Relaxed surfaces of MoW4 (I4/mmm)

Miller indices refer to the conventional cell with roughly a = 3.2 Å, c = 15.8 Å. A slab's termination, or an adsorbate's site, needn't be the most stable one. Unless it was free, the lattice is the bulk crystal's, which may come from another functional.

A (105) slab (6 Mo and 24 W atoms), relaxed in r2SCAN:
30
Lattice="3.1647 0 0 -1.5823 11.1921 0 0 0 25.9394" pbc="T T F"
Mo 1.582 4.483 7.435
W 1.582 0.006 7.455
W 0 2.24 7.472
W 0 6.724 7.461
W 1.582 8.957 7.453
W 0 0.008 9.608
Mo 1.582 2.247 9.607
W 0 4.479 9.592
W 1.582 6.718 9.607
W 0 8.96 9.611
Mo 1.582 0.008 11.85
W 0 2.243 11.846
W 1.582 4.482 11.848
W 0 6.721 11.852
W 1.582 8.964 11.854
W 0 0.004 14.085
W 1.582 2.247 14.087
W 0 4.486 14.091
W 1.582 6.725 14.094
Mo 0 8.961 14.09
W 1.582 0.008 16.328
W 0 2.25 16.332
W 1.582 4.489 16.347
Mo 0 6.722 16.332
W 1.582 8.96 16.331
W 0 0.011 18.486
W 1.582 2.244 18.479
Mo 0 4.486 18.504
W 1.582 6.728 18.467
W 0 8.962 18.485

A (110) slab (6 Mo and 24 W atoms), relaxed in r2SCAN:
30
Lattice="4.4755 0 0 -2.2378 7.9163 0 0 0 25.9288" pbc="T T F"
Mo 0 0 7.429
W 2.238 1.591 7.457
W 0 3.172 7.453
W 2.238 4.744 7.453
W 0 6.326 7.457
Mo 2.238 0 9.598
W 0 1.577 9.597
W 2.238 3.165 9.606
W 0 4.751 9.606
W 2.238 6.339 9.597
Mo 0 0 11.843
W 2.238 1.577 11.847
W 0 3.163 11.848
W 2.238 4.754 11.848
W 0 6.339 11.847
Mo 2.238 0 14.085
W 0 1.577 14.082
W 2.238 3.163 14.081
W 0 4.754 14.081
W 2.238 6.339 14.082
Mo 0 0 16.331
W 2.238 1.577 16.332
W 0 3.165 16.323
W 2.238 4.751 16.323
W 0 6.339 16.332
Mo 2.238 0 18.5
W 0 1.591 18.472
W 2.238 3.172 18.476
W 0 4.744 18.476
W 2.238 6.326 18.472

A (001) slab (4 Mo and 16 W atoms), relaxed in r2SCAN:
20
Lattice="4.4755 0 0 0 4.4755 0 0 0 30.5727" pbc="T T F"
Mo 0 0 7.623
W 2.238 0 8.97
W 0 2.238 8.97
W 2.238 2.238 10.486
W 0 0 10.596
W 2.238 0 12.128
W 0 2.238 12.128
W 0 0 13.735
W 2.238 2.238 13.679
Mo 2.238 0 15.286
Mo 0 2.238 15.286
W 2.238 2.238 16.837
W 0 0 16.893
W 2.238 0 18.445
W 0 2.238 18.445
W 2.238 2.238 19.977
W 0 0 20.087
W 2.238 0 21.602
W 0 2.238 21.602
Mo 2.238 2.238 22.949

A (103) slab (12 Mo and 48 W atoms), relaxed in r2SCAN:
60
Lattice="6.3293 0 0 -1.5823 9.2305 0 0 0 31.0246" pbc="T T F"
Mo 4.744 9.095 7.58
W -0.026 7.062 8.083
W 3.192 7.061 8.073
W 1.582 4.919 8.523
W 4.754 4.955 8.52
W 0.001 2.775 9.02
W 3.163 2.763 9.052
W 1.573 0.549 9.495
W 4.761 0.543 9.503
Mo 1.585 7.626 10.101
Mo 4.746 7.59 10.134
W 0.004 5.428 10.643
W 3.167 5.431 10.645
W 4.746 3.255 11.142
W 1.585 3.242 11.158
W -0.001 1.074 11.682
W 3.165 1.078 11.715
W 0.002 8.145 12.264
W 3.164 8.141 12.267
Mo 1.583 5.974 12.802
Mo 4.746 5.97 12.817
W 0 3.798 13.337
W 3.165 3.811 13.342
W 1.586 1.636 13.881
W 4.745 1.639 13.872
W 1.582 8.688 14.436
W 4.747 8.699 14.424
W 0 6.512 14.97
W 3.166 6.515 14.976
Mo 1.582 4.35 15.511
Mo 4.747 4.346 15.513
W 3.163 2.181 16.049
W 0 2.184 16.055
W 4.748 0.008 16.589
W 0 9.228 16.601
W 4.744 7.06 17.144
W 1.584 7.057 17.152
W 0 4.898 17.688
W 3.165 4.885 17.683
Mo 1.583 2.726 18.207
Mo 4.746 2.722 18.222
W -0.002 0.551 18.761
W 3.166 0.555 18.757
W 0.001 7.622 19.343
W 3.164 7.618 19.31
W 1.583 5.441 19.882
W 4.744 5.454 19.867
W -0.004 3.268 20.381
W 3.163 3.265 20.38
Mo 1.583 1.106 20.891
Mo 4.745 1.07 20.924
W 4.757 8.147 21.53
W 1.568 8.153 21.522
W -0.001 5.921 22.004
W 3.166 5.933 21.973
W 1.575 3.741 22.505
W 4.747 3.777 22.501
W 0.026 1.634 22.942
W 3.137 1.635 22.951
Mo 0.003 8.832 23.444

A (107) slab (12 Mo and 48 W atoms), relaxed in r2SCAN:
60
Lattice="6.3293 0 0 -1.5823 13.6145 0 0 0 25.7809" pbc="T T F"
Mo 0.005 0.165 7.577
W 1.566 2.226 7.904
W 4.769 2.222 7.904
W -0.001 4.353 8.198
W 3.168 4.392 8.198
W 1.583 6.588 8.555
W 4.749 6.593 8.561
W -0.001 8.811 8.921
W 3.167 8.802 8.912
Mo 1.584 11.035 9.243
Mo 4.747 11.002 9.208
W -0.011 13.255 9.547
W 3.176 13.253 9.547
W 3.166 1.819 9.976
W 0.001 1.855 10.011
W 4.745 4.048 10.348
W 1.585 4.046 10.35
W 0.002 6.251 10.669
W 3.165 6.266 10.685
Mo 1.582 8.473 11.026
Mo 4.748 8.475 11.025
W 0.003 10.696 11.372
W 3.162 10.689 11.358
W 1.585 12.894 11.8
W 4.746 12.893 11.764
W 1.584 1.47 12.196
W 4.746 1.477 12.193
W 3.165 3.678 12.546
W 0.001 3.689 12.564
Mo 1.583 5.89 12.891
Mo 4.747 5.891 12.89
W -0.001 8.091 13.217
W 3.164 8.103 13.235
W 1.583 10.304 13.588
W 4.745 10.311 13.585
W 0.001 12.503 14.017
W 3.162 12.501 13.981
W -0.003 1.085 14.409
W 3.167 1.092 14.423
Mo 1.581 3.306 14.756
Mo 4.748 3.308 14.755
W -0.002 5.529 15.111
W 3.164 5.515 15.096
W 1.584 7.733 15.433
W 4.744 7.735 15.431
W -0.001 9.926 15.769
W 3.163 9.962 15.805
W 1.571 12.143 16.234
W 4.758 12.14 16.234
Mo 4.745 0.746 16.538
Mo 1.582 0.779 16.573
W 0.001 2.97 16.86
W 3.162 2.979 16.869
W 1.58 5.187 17.22
W 4.746 5.193 17.226
W 0.001 7.428 17.582
W 3.161 7.389 17.583
W 1.56 9.559 17.877
W 4.764 9.555 17.877
Mo -0.005 11.616 18.204

A (1 1 10) slab (8 Mo and 32 W atoms), relaxed in r2SCAN:
40
Lattice="4.4755 0 0 0 13.7061 0 0 0 23.7958" pbc="T T F"
Mo 0 2.703 7.533
W 0 5.418 7.558
W 0 8.147 7.558
W 0 10.888 7.558
W 0 13.617 7.587
W 2.238 3.637 8.647
W 2.238 11.864 8.65
Mo 2.238 0.89 8.657
W 2.238 6.381 8.655
W 2.238 9.123 8.65
W 0 1.872 9.939
W 0 4.605 9.962
W 0 7.348 9.966
W 0 10.093 9.961
Mo 0 12.832 9.958
W 2.238 0.017 11.213
W 2.238 2.756 11.22
W 2.238 5.498 11.236
W 2.238 8.244 11.23
Mo 2.238 10.979 11.225
W 0 0.912 12.56
W 0 3.654 12.576
W 0 6.393 12.583
Mo 0 9.137 12.571
W 0 11.872 12.566
W 2.238 1.805 13.834
Mo 2.238 7.283 13.838
W 2.238 10.023 13.835
W 2.238 12.768 13.83
W 2.238 4.538 13.857
W 0 0.029 15.141
W 0 2.773 15.149
Mo 0 5.52 15.139
W 0 8.252 15.146
W 0 10.993 15.145
W 2.238 0.992 16.238
W 2.238 6.499 16.209
W 2.238 9.228 16.238
W 2.238 11.969 16.238
Mo 2.238 3.706 16.263

A (215) slab (8 Mo and 32 W atoms), relaxed in r2SCAN:
40
Lattice="7.0764 0 0 -3.5382 8.6711 0 0 0 23.7889" pbc="T T F"
Mo 5.614 1.683 7.523
W 0.652 3.414 7.576
W 2.776 5.153 7.555
W -2.187 6.881 7.553
W -0.072 8.61 7.563
W 0.681 0.561 8.643
Mo 2.811 2.288 8.648
W 4.94 4.024 8.638
W -0.019 5.763 8.651
W 2.107 7.492 8.651
W 4.981 1.178 9.937
Mo 0.024 2.905 9.952
W 2.151 4.637 9.957
W 4.27 6.373 9.963
W -0.684 8.109 9.959
W 0.006 0.004 11.219
W 2.131 1.742 11.216
Mo 4.253 3.468 11.22
W -0.698 5.2 11.221
W 1.422 6.937 11.229
W 4.24 0.571 12.56
W -0.717 2.308 12.568
Mo 1.408 4.04 12.569
W 3.531 5.766 12.573
W -1.422 7.504 12.57
W 1.391 1.135 13.826
W 3.51 2.871 13.832
Mo -1.439 4.603 13.837
W 2.807 8.07 13.83
W 0.681 6.329 13.852
W 3.554 0.015 15.137
W 5.68 1.745 15.138
Mo 2.85 5.22 15.141
W -2.097 6.946 15.146
W 0.721 3.484 15.151
W 0.772 0.626 16.236
W 2.886 2.354 16.234
W 5.009 4.094 16.213
W 2.194 7.568 16.226
Mo 0.047 5.825 16.266

A (112) slab (12 Mo and 48 W atoms), relaxed in r2SCAN:
60
Lattice="4.4755 0 0 0 16.4531 0 0 0 27.6603" pbc="T T F"
Mo 0 0.148 7.565
W 2.238 1.562 7.954
W 2.238 9.866 8.027
W 0 3.077 8.358
W 0 11.323 8.374
W 2.238 4.554 8.746
W 2.238 12.845 8.768
W 0 14.341 9.116
W 0 6.079 9.156
Mo 2.238 7.611 9.51
Mo 2.238 15.832 9.466
W 0 0.913 9.949
W 0 9.104 9.859
W 2.238 2.434 10.395
W 2.238 10.664 10.388
W 0 3.973 10.829
W 0 12.177 10.819
W 2.238 5.488 11.238
W 2.238 13.707 11.242
Mo 0 7.008 11.644
Mo 0 15.218 11.67
W 2.238 0.29 12.109
W 2.238 8.519 12.076
W 0 10.054 12.522
W 0 1.824 12.554
W 2.238 3.36 12.98
W 2.238 11.584 12.992
W 0 4.888 13.4
W 0 13.105 13.432
Mo 2.238 6.4 13.824
Mo 2.238 14.628 13.836
W 0 7.922 14.228
W 0 16.14 14.26
W 2.238 1.214 14.681
W 2.238 9.444 14.668
W 0 2.75 15.106
W 0 10.973 15.138
W 2.238 4.284 15.551
W 2.238 12.509 15.584
Mo 0 5.809 15.991
Mo 0 14.019 16.016
W 2.238 7.32 16.418
W 2.238 15.54 16.422
W 0 0.602 16.832
W 0 8.85 16.841
W 2.238 2.14 17.265
W 2.238 10.364 17.272
W 0 3.661 17.711
W 0 11.924 17.801
Mo 2.238 5.196 18.194
Mo 2.238 13.417 18.151
W 0 6.687 18.545
W 0 14.948 18.505
W 2.238 0.02 18.915
W 2.238 8.183 18.892
W 0 1.497 19.303
W 0 9.705 19.286
W 2.238 11.161 19.633
W 2.238 3.012 19.706
Mo 0 4.426 20.095

A (118) slab (7 Mo and 28 W atoms), relaxed in r2SCAN:
35
Lattice="4.4755 0 0 2.2378 11.9495 0 0 0 24.825" pbc="T T F"
W 4.476 1.993 7.661
W 2.238 11.267 7.873
Mo 2.238 8.59 8.117
W 2.239 5.805 8.449
W 2.237 3.099 8.638
W 2.238 0.39 8.873
W 4.474 9.623 9.131
Mo 4.475 6.908 9.424
W 4.476 4.231 9.6
W 4.475 1.476 10.08
W 2.237 10.719 10.35
W 2.238 7.997 10.597
Mo 2.237 5.262 10.898
W 2.238 2.541 11.216
W 4.475 11.746 11.531
W 4.475 9.024 11.783
W 4.476 6.289 12.059
Mo 4.476 3.568 12.412
W 4.475 0.848 12.766
W 2.238 10.062 13.041
W 2.238 7.34 13.294
W 2.237 4.596 13.609
Mo 2.238 1.875 13.927
W 4.476 11.089 14.228
W 4.476 8.367 14.475
W 4.476 5.66 14.745
W 4.475 2.906 15.225
Mo 4.476 0.228 15.401
W 2.239 9.463 15.694
W 2.238 6.746 15.952
W 2.238 4.038 16.187
W 2.237 1.331 16.376
Mo 4.476 10.495 16.708
W 4.476 7.818 16.952
W 4.475 5.143 17.164
